Relaxed point defects in Ga2S3 (P63cm)

Each is one defect in a periodic cell, named by the atoms that it adds and removes. Nearby atoms may have rearranged, and its site needn't be the most stable one. Unless it was free, the lattice is the bulk crystal's, which may come from another functional.

P in place of one S atom (Ga24PS35, charge -1), relaxed in r2SCAN:
60
Lattice="0 0 12.1812 12.7074 0 0 6.3537 11.005 0" pbc="T T T"
S 8.504 0.002 2.279
S 5.213 1.791 2.308
S 2.098 3.635 2.256
S 8.548 3.618 2.324
S 11.65 5.404 2.315
S 5.297 5.596 2.316
S 8.456 7.366 2.251
S 14.902 7.387 2.323
S 11.567 9.215 2.31
Ga 7.489 5.54 3.038
Ga 13.843 5.464 3.037
Ga 7.395 1.749 3.072
Ga 4.168 3.713 3.053
Ga 10.524 7.291 3.051
Ga 13.75 9.258 3.069
P 3.919 0.002 5.19
S 10.641 3.586 5.347
S 4.288 7.428 5.35
S 7.438 1.813 5.374
S 4.17 3.683 5.357
S 13.807 5.398 5.359
S 7.453 5.614 5.361
S 10.52 7.326 5.356
S 13.792 9.198 5.371
Ga 5.155 1.641 6.02
Ga 11.509 9.367 6.018
Ga 8.544 3.693 6.068
Ga 11.606 5.447 6.064
Ga 5.251 5.565 6.063
Ga 14.897 7.319 6.066
S 8.549 0 8.393
S 5.226 1.791 8.411
S 2.102 3.624 8.377
S 8.571 3.629 8.406
S 11.657 5.398 8.402
S 5.307 5.606 8.403
S 8.458 7.386 8.377
S 14.926 7.38 8.404
S 11.578 9.217 8.41
Ga 7.402 1.758 9.107
Ga 4.196 3.704 9.11
Ga 7.498 5.538 9.118
Ga 13.85 5.471 9.116
Ga 10.551 7.302 9.11
Ga 13.755 9.247 9.106
S 7.508 1.788 11.444
S 4.167 3.634 11.444
S 10.632 3.616 11.431
S 13.786 5.409 11.449
S 4.28 7.382 11.428
S 10.522 7.369 11.443
S 13.86 9.212 11.445
S 10.56 11.001 11.419
S 7.434 5.594 11.451
Ga 5.316 1.762 12.172
Ga 8.547 3.703 12.179
Ga 5.241 5.533 12.173
Ga 11.594 5.466 12.173
Ga 14.903 7.297 12.178
Ga 11.671 9.238 12.175

P in place of one S atom (Ga24PS35, charge +1), loosely relaxed in r2SCAN:
60
Lattice="0 0 12.1812 12.7074 0 0 6.3537 11.005 0" pbc="T T T"
P 5.925 2.474 2.235
S 7.813 3.465 2.202
S 8.531 7.277 2.162
S 2.206 3.482 2.334
S 11.636 5.284 2.312
S 5.182 5.922 2.324
S 14.931 7.171 2.257
S 11.633 9.052 2.316
S 14.68 10.895 2.477
Ga 4.254 3.922 3.048
Ga 13.829 5.285 3.018
Ga 7.337 5.652 3.023
Ga 10.55 7.173 3.043
Ga 13.825 8.956 3.025
Ga 6.729 0.847 3.671
S 4.784 0.121 4.92
S 10.62 3.691 5.212
S 7.436 5.681 5.337
S 4.297 7.408 5.347
S 4.174 3.717 5.396
S 13.788 5.331 5.359
S 10.524 7.403 5.356
S 13.955 9.079 5.355
S 7.556 1.841 5.597
Ga 8.593 3.82 6.044
Ga 11.802 9.184 6.028
Ga 11.608 5.465 6.074
Ga 5.274 5.601 6.128
Ga 14.953 7.17 6.117
Ga 5.379 1.954 6.205
S 8.433 7.425 8.324
S 11.58 9.262 8.332
S 14.925 10.974 8.33
S 2.082 3.591 8.372
S 8.553 3.682 8.377
S 11.609 5.407 8.394
S 5.278 5.621 8.432
S 14.889 7.323 8.428
S 5.175 1.774 8.46
Ga 7.45 1.752 9.019
Ga 13.799 5.415 9.125
Ga 7.473 5.592 9.107
Ga 10.509 7.325 9.074
Ga 13.792 9.245 9.094
Ga 4.141 3.743 9.164
S 7.55 1.753 11.332
S 16.925 7.429 11.341
S 13.736 5.357 11.444
S 7.408 5.668 11.427
S 10.506 7.401 11.406
S 13.832 9.214 11.432
S 10.565 3.596 11.544
S 4.199 3.67 11.473
S 4.153 0.077 11.7
Ga 8.439 3.732 12.067
Ga 14.86 7.253 12.105
Ga 5.425 1.817 12.172
Ga 11.546 5.479 12.167
Ga 5.21 5.637 12.164
Ga 11.659 9.252 12.172

P in place of one S atom (Ga24PS35, atomic moments summing to 0.5 μB), loosely relaxed in r2SCAN:
60
Lattice="0 0 12.1812 12.7074 0 0 6.3537 11.005 0" pbc="T T T"
Ga 5.205 5.488 0
P 5.292 1.816 2.343
S 8.551 3.604 2.325
S 14.723 3.604 2.302
S 11.606 5.434 2.297
S 5.268 5.511 2.328
S 8.411 7.383 2.266
S 14.914 7.351 2.294
S 11.601 9.248 2.271
S 15.017 10.973 2.324
Ga 7.471 5.52 3.035
Ga 13.797 5.47 3.022
Ga 10.499 7.331 2.998
Ga 13.815 9.246 2.994
Ga 7.491 1.684 3.098
Ga 4.079 3.655 3.106
S 4.291 0.084 5.177
S 10.627 3.679 5.308
S 13.775 5.44 5.349
S 4.281 7.416 5.331
S 10.499 7.43 5.327
S 13.858 9.236 5.331
S 7.552 1.802 5.431
S 4.137 3.661 5.433
S 7.425 5.609 5.366
Ga 11.67 9.285 6.022
Ga 5.349 1.821 6.094
Ga 8.567 3.744 6.109
Ga 11.586 5.517 6.062
Ga 5.236 5.576 6.097
Ga 14.905 7.319 6.07
S 8.539 0.011 8.363
S 5.215 1.78 8.403
S 8.557 3.644 8.433
S 14.779 3.623 8.365
S 11.626 5.433 8.384
S 5.274 5.599 8.426
S 8.415 7.39 8.361
S 14.897 7.386 8.398
S 11.56 9.25 8.352
Ga 7.413 1.757 9.131
Ga 4.15 3.702 9.13
Ga 7.466 5.549 9.146
Ga 13.821 5.469 9.111
Ga 10.504 7.323 9.085
Ga 13.759 9.268 9.094
S 10.523 10.954 11.321
S 7.476 1.759 11.448
S 10.606 3.595 11.413
S 13.752 5.392 11.437
S 4.261 7.338 11.415
S 10.485 7.361 11.415
S 13.83 9.199 11.423
S 4.131 3.585 11.451
S 7.406 5.574 11.471
Ga 11.555 5.45 12.146
Ga 14.883 7.273 12.147
Ga 11.634 9.224 12.123
Ga 5.259 1.678 12.176
Ga 8.526 3.676 12.175
